Relaxed structures: F-43m ZnSe(110) on P-4m2 CdZnTe2(100) [zincblende (110)]

4 cells of ZnSe(110) on 3 of CdZnTe2(100), with [1-10] along [011]; the film is strained by −2.1% and −3.9% in the plane and +2.5% along its normal. The learned potential PET-MAD placed the film on the substrate, for up to three pairs of terminations. DFT then relaxed up to 6 Å on each side of the interface, with the rest of the substrate held and the rest of the film rigid, and the same atoms of each slab alone.

The interface (15 Cd, 40 Se, 30 Te and 55 Zn atoms), relaxed in r2SCAN+rVV10:
140
Lattice="4.4305 6.3806 0 -8.861 6.3806 0 0 0 56" pbc="T T F"
Te -0.002 1.645 6.921
Te -4.432 8.025 6.921
Te -0.002 8.025 6.921
Zn -2.219 2.778 7.71
Zn -6.649 9.159 7.71
Zn -2.218 9.159 7.71
Cd 0.002 0.088 9.265
Cd -4.429 6.468 9.265
Cd 0.001 6.468 9.265
Te -2.216 4.718 9.435
Te 2.215 4.718 9.435
Te -2.216 11.098 9.435
Te 0 1.727 11.59
Zn -2.215 3.19 11.59
Zn 2.215 3.19 11.59
Te -4.431 8.108 11.59
Te 0 8.108 11.59
Zn -2.215 9.571 11.59
Cd 0 0 13.805
Te -2.215 4.653 13.805
Te 2.215 4.653 13.805
Cd -4.43 6.381 13.805
Cd 0 6.381 13.805
Te -2.215 11.034 13.805
Te 0 1.727 16.02
Zn -2.215 3.19 16.02
Zn 2.215 3.19 16.02
Te -4.431 8.108 16.02
Te 0 8.108 16.02
Zn -2.215 9.571 16.02
Cd 0 0 18.235
Te -2.215 4.653 18.235
Te 2.215 4.653 18.235
Cd -4.43 6.381 18.235
Cd 0 6.381 18.235
Te -2.215 11.034 18.235
Te 0 1.727 20.451
Zn -2.215 3.19 20.451
Zn 2.215 3.19 20.451
Te -4.431 8.108 20.451
Te 0 8.108 20.451
Zn -2.215 9.571 20.451
Te -2.229 4.646 22.647
Cd 0 6.353 22.626
Te 2.223 4.637 22.675
Cd -8.855 6.378 22.656
Cd -4.441 6.399 22.671
Te -2.216 11.024 22.679
Zn -2.201 3.163 24.848
Te -0.023 8.122 24.815
Te 0.027 1.706 24.89
Te -4.447 8.121 24.914
Zn -2.226 9.611 24.944
Zn 2.198 3.253 24.96
Cd -0.051 5.974 26.504
Cd -4.427 5.91 26.56
Cd -4.403 12.357 26.677
Te -2.207 4.4 27.119
Te 2.176 4.557 27.224
Te -2.204 10.813 27.272
Se -6.293 8.912 30.302
Se 0.351 8.986 30.266
Se -4.11 12.191 30.315
Se -1.878 5.868 30.364
Zn -2.031 3.578 30.907
Zn -4.254 9.911 30.918
Zn -6.451 6.671 30.991
Zn 0.214 6.75 30.985
Zn 1.647 3.244 32.427
Zn 3.833 6.499 32.447
Zn -0.563 9.636 32.419
Zn -2.793 6.512 32.495
Se -0.661 2.537 32.56
Se -5.058 5.674 32.614
Se 1.573 5.674 32.593
Se -2.87 8.929 32.586
Zn -1.719 3.305 34.614
Se -1.776 5.721 34.584
Zn -6.152 6.498 34.625
Zn 0.503 6.493 34.62
Se -6.21 8.911 34.566
Se 0.435 8.903 34.56
Zn -3.937 9.708 34.626
Se -4.003 12.12 34.563
Se -0.653 2.517 36.64
Zn 1.615 3.3 36.641
Se -5.083 5.707 36.64
Se 1.562 5.707 36.64
Zn -2.815 6.49 36.641
Zn 3.83 6.49 36.641
Se -2.868 8.897 36.64
Zn -0.6 9.68 36.641
Zn -1.708 3.3 38.685
Se -1.76 5.707 38.685
Zn -6.138 6.49 38.685
Zn 0.508 6.49 38.685
Se -6.191 8.897 38.685
Se 0.455 8.897 38.685
Zn -3.923 9.68 38.685
Se -3.976 12.088 38.685
Se -0.653 2.517 40.73
Zn 1.615 3.3 40.73
Se -5.083 5.707 40.73
Se 1.562 5.707 40.73
Zn -2.815 6.49 40.73
Zn 3.83 6.49 40.73
Se -2.868 8.897 40.73
Zn -0.6 9.68 40.73
Zn -1.708 3.3 42.775
Se -1.76 5.707 42.774
Zn -6.138 6.49 42.775
Zn 0.508 6.49 42.775
Se -6.191 8.897 42.774
Se 0.455 8.897 42.774
Zn -3.923 9.68 42.775
Se -3.976 12.088 42.774
Se -0.672 2.531 44.842
Zn 1.601 3.309 44.784
Se -5.103 5.721 44.842
Se 1.543 5.721 44.842
Zn -2.829 6.499 44.784
Zn 3.816 6.499 44.784
Se -2.888 8.912 44.842
Zn -0.614 9.69 44.784
Se -1.76 5.703 46.818
Se -6.19 8.894 46.818
Se 0.456 8.894 46.818
Se -3.975 12.084 46.818
Zn -1.694 3.283 46.957
Zn -6.125 6.473 46.957
Zn 0.521 6.473 46.957
Zn -3.909 9.664 46.957
Zn 1.278 3.551 48.431
Zn -3.153 6.742 48.431
Zn 3.493 6.742 48.431
Zn -0.937 9.932 48.431
Se -0.772 2.61 49.097
Se -5.202 5.8 49.097
Se 1.443 5.8 49.097
Se -2.987 8.99 49.097

The strained slab of F-43m ZnSe(110) alone (40 Se and 40 Zn atoms), relaxed in r2SCAN+rVV10:
80
Lattice="4.4305 6.3806 0 -8.861 6.3806 0 0 0 32" pbc="T T F"
Se -1.875 5.799 6.608
Se -6.304 8.989 6.608
Se 0.341 8.989 6.608
Se -4.089 12.18 6.608
Zn -2.041 3.55 7.275
Zn -6.47 6.739 7.275
Zn 0.173 6.74 7.275
Zn -4.256 9.93 7.276
Zn 1.634 3.281 8.749
Zn 3.849 6.471 8.749
Zn -0.581 9.662 8.75
Zn -2.797 6.472 8.75
Se -0.648 2.511 8.89
Se -5.079 5.701 8.89
Se 1.567 5.701 8.89
Se -2.864 8.892 8.89
Zn -1.719 3.308 10.923
Se -1.778 5.72 10.869
Zn -6.149 6.499 10.923
Zn 0.497 6.498 10.923
Se -6.209 8.91 10.869
Se 0.437 8.91 10.869
Zn -3.934 9.689 10.923
Se -3.993 12.101 10.868
Se -0.652 2.513 12.936
Zn 1.616 3.296 12.936
Se -5.083 5.703 12.936
Se 1.563 5.703 12.936
Zn -2.814 6.486 12.936
Zn 3.831 6.486 12.936
Se -2.867 8.894 12.936
Zn -0.599 9.677 12.936
Zn -1.707 3.296 14.981
Se -1.76 5.703 14.981
Zn -6.137 6.486 14.981
Zn 0.508 6.486 14.981
Se -6.19 8.894 14.981
Se 0.456 8.894 14.981
Zn -3.922 9.677 14.981
Se -3.975 12.084 14.981
Se -0.652 2.513 17.025
Zn 1.616 3.296 17.026
Se -5.083 5.703 17.025
Se 1.563 5.703 17.025
Zn -2.814 6.486 17.026
Zn 3.831 6.486 17.026
Se -2.867 8.894 17.025
Zn -0.599 9.677 17.026
Zn -1.707 3.296 19.07
Se -1.76 5.703 19.07
Zn -6.137 6.486 19.07
Zn 0.508 6.486 19.07
Se -6.19 8.894 19.07
Se 0.456 8.894 19.07
Zn -3.922 9.677 19.07
Se -3.975 12.084 19.07
Se -0.672 2.527 21.137
Zn 1.602 3.305 21.08
Se -5.102 5.718 21.137
Se 1.543 5.718 21.137
Zn -2.829 6.496 21.08
Zn 3.817 6.496 21.08
Se -2.887 8.908 21.137
Zn -0.613 9.686 21.08
Se -1.759 5.7 23.114
Se -6.189 8.89 23.114
Se 0.456 8.89 23.114
Se -3.974 12.08 23.114
Zn -1.693 3.279 23.253
Zn -6.124 6.47 23.253
Zn 0.522 6.47 23.253
Zn -3.909 9.66 23.253
Zn 1.279 3.548 24.727
Zn -3.152 6.738 24.727
Zn 3.494 6.738 24.727
Zn -0.937 9.928 24.727
Se -0.771 2.606 25.392
Se -5.202 5.796 25.392
Se 1.444 5.796 25.392
Se -2.986 8.987 25.392

The interface (15 Cd, 40 Se, 30 Te and 55 Zn atoms), relaxed in r2SCAN+rVV10:
140
Lattice="4.4305 6.3806 0 -8.861 6.3806 0 0 0 56" pbc="T T F"
Te -2.219 4.465 6.907
Te 2.211 4.465 6.907
Te -2.219 10.846 6.907
Cd -4.434 5.92 7.627
Cd -0.004 5.92 7.627
Cd -4.434 12.3 7.627
Zn -2.218 3.23 9.213
Zn 2.213 3.23 9.213
Zn -2.218 9.61 9.213
Te -0.003 1.747 9.273
Te -4.434 8.128 9.273
Te -0.003 8.128 9.273
Cd 0 0 11.477
Te -2.215 4.653 11.477
Te 2.215 4.653 11.477
Cd -4.43 6.381 11.477
Cd 0 6.381 11.477
Te -2.215 11.034 11.477
Te 0 1.727 13.692
Zn -2.215 3.19 13.692
Zn 2.215 3.19 13.692
Te -4.431 8.108 13.692
Te 0 8.108 13.692
Zn -2.215 9.571 13.692
Cd 0 0 15.907
Te -2.215 4.653 15.907
Te 2.215 4.653 15.907
Cd -4.43 6.381 15.907
Cd 0 6.381 15.907
Te -2.215 11.034 15.907
Te 0 1.727 18.122
Zn -2.215 3.19 18.122
Zn 2.215 3.19 18.122
Te -4.431 8.108 18.122
Te 0 8.108 18.122
Zn -2.215 9.571 18.122
Cd 0 0 20.338
Te -2.215 4.653 20.338
Te 2.215 4.653 20.338
Cd -4.43 6.381 20.338
Cd 0 6.381 20.338
Te -2.215 11.034 20.338
Zn -2.196 3.158 22.503
Zn -2.216 9.542 22.507
Zn -6.643 9.555 22.525
Te 0.01 1.689 22.595
Te -4.431 8.081 22.571
Te 0.013 8.089 22.575
Te 2.239 4.649 24.744
Te -2.172 4.695 24.66
Te -2.238 11.079 24.671
Cd -4.416 6.372 24.847
Cd -0.014 0.064 24.944
Cd 0.048 6.426 24.885
Zn -2.185 2.817 26.438
Zn -2.217 9.135 26.374
Zn -6.623 9.082 26.488
Te 0.017 8.075 27.144
Te -4.38 7.928 27.172
Te -0.013 1.645 27.277
Se -2.388 3.249 30.292
Se -6.791 6.469 30.294
Se -0.192 6.4 30.36
Se -4.608 9.72 30.352
Zn -4.735 7.432 30.892
Zn 1.859 7.374 30.946
Zn -0.336 4.152 30.999
Zn -2.523 10.606 30.969
Zn -3.32 3.956 32.425
Zn -7.721 7.125 32.438
Zn -1.101 7.106 32.483
Zn -5.52 10.361 32.491
Se 1.073 3.157 32.611
Se -3.396 6.376 32.56
Se 3.271 6.399 32.587
Se -1.159 9.539 32.586
Se -2.304 3.211 34.554
Zn -0.023 3.968 34.625
Se -6.721 6.381 34.568
Se -0.069 6.381 34.585
Zn -4.447 7.156 34.614
Zn 2.201 7.181 34.624
Se -4.502 9.57 34.583
Zn -2.226 10.351 34.619
Se 1.048 3.183 36.636
Zn -3.329 3.966 36.636
Se -3.382 6.373 36.636
Se 3.264 6.373 36.636
Zn -7.76 7.156 36.636
Zn -1.114 7.156 36.636
Se -1.167 9.564 36.636
Zn -5.545 10.347 36.636
Se -2.274 3.183 38.681
Zn -0.006 3.966 38.681
Se -6.705 6.373 38.681
Se -0.059 6.373 38.681
Zn -4.437 7.156 38.681
Zn 2.209 7.156 38.681
Se -4.49 9.564 38.681
Zn -2.222 10.347 38.681
Se 1.048 3.183 40.725
Zn -3.329 3.966 40.726
Se -3.382 6.373 40.725
Se 3.264 6.373 40.725
Zn -7.76 7.156 40.726
Zn -1.114 7.156 40.726
Se -1.167 9.564 40.725
Zn -5.545 10.347 40.726
Se -2.274 3.183 42.77
Zn -0.006 3.966 42.77
Se -6.705 6.373 42.77
Se -0.059 6.373 42.77
Zn -4.437 7.156 42.77
Zn 2.209 7.156 42.77
Se -4.49 9.564 42.77
Zn -2.222 10.347 42.77
Se 1.029 3.197 44.837
Zn -3.343 3.975 44.78
Se -3.402 6.388 44.837
Se 3.244 6.388 44.837
Zn -7.774 7.166 44.78
Zn -1.128 7.166 44.78
Se -1.187 9.578 44.837
Zn -5.559 10.356 44.78
Se -2.274 3.179 46.814
Se -6.704 6.37 46.814
Se -0.058 6.37 46.814
Se -4.489 9.56 46.814
Zn 0.007 3.949 46.953
Zn -4.423 7.14 46.953
Zn 2.222 7.14 46.953
Zn -2.208 10.33 46.953
Zn -3.667 4.218 48.427
Zn -8.097 7.408 48.427
Zn -1.451 7.408 48.427
Zn -5.882 10.598 48.427
Se 0.929 3.276 49.093
Se -3.501 6.466 49.093
Se 3.145 6.466 49.093
Se -1.286 9.657 49.093
